Relaxed crystal structures

Cu3PSe3S (Cm), relaxed in HSE06:
{"group": "Cm", "cell": {"a": 7.713, "b": 7.769, "c": 6.548, "beta": 125.51}, "sites": [["Cu", "2a", 0, 0, 0], ["Cu", "4b", 0.0188, 0.2644, 0.5237], ["P", "2a", 0.5188, 0, 0.0068], ["Se", "2a", 0.1606, 0, 0.7604], ["Se", "4b", 0.135, 0.2657, 0.252], ["S", "2a", 0.6261, 0, 0.7778]]}

Cu3TaTe2Se2 (Cmm2), relaxed in HSE06:
{"group": "Cmm2", "cell": {"a": 8.21, "b": 8.477, "c": 5.878}, "sites": [["Cu", "2a", 0, 0, 0], ["Cu", "4c", 0.25, 0.25, 0.49], ["Ta", "2a", 0, 0, 0.4946], ["Te", "4d", 0.2633, 0, 0.7522], ["Se", "4e", 0, 0.2333, 0.2557]]}

KCu3TiSe4 (P-43m), relaxed in HSE06:
{"group": "P-43m", "cell": {"a": 6.111}, "sites": [["K", "1a", 0, 0, 0], ["Cu", "3c", 0, 0.5, 0.5], ["Ti", "1b", 0.5, 0.5, 0.5], ["Se", "4e", 0.2779, 0.2779, 0.2779]]}

NaCu3TiSe4 (P-43m), relaxed in HSE06:
{"group": "P-43m", "cell": {"a": 5.908}, "sites": [["Na", "1a", 0, 0, 0], ["Cu", "3c", 0, 0.5, 0.5], ["Ti", "1b", 0.5, 0.5, 0.5], ["Se", "4e", 0.2685, 0.2685, 0.2685]]}

Cu3TaSe3S (R3m), relaxed in HSE06:
{"group": "R3m", "cell": {"a": 7.998, "c": 10.061}, "sites": [["Cu", "9b", 0.1642, 0.8358, 0], ["Ta", "3a", 0, 0, 0.1691], ["Se", "9b", 0.1659, 0.8341, 0.2475], ["S", "3a", 0, 0, 0.9408]]}

Cu3TaTeSe2S (Cm), relaxed in HSE06:
{"group": "Cm", "cell": {"a": 8.143, "b": 8.187, "c": 5.786, "beta": 92.88}, "sites": [["Cu", "2a", 0, 0, 0], ["Cu", "4b", 0.2448, 0.2439, 0.4944], ["Ta", "2a", 0.9933, 0, 0.4986], ["Te", "2a", 0.7253, 0, 0.2225], ["Se", "4b", 0.5011, 0.2578, 0.7404], ["S", "2a", 0.22, 0, 0.2784]]}
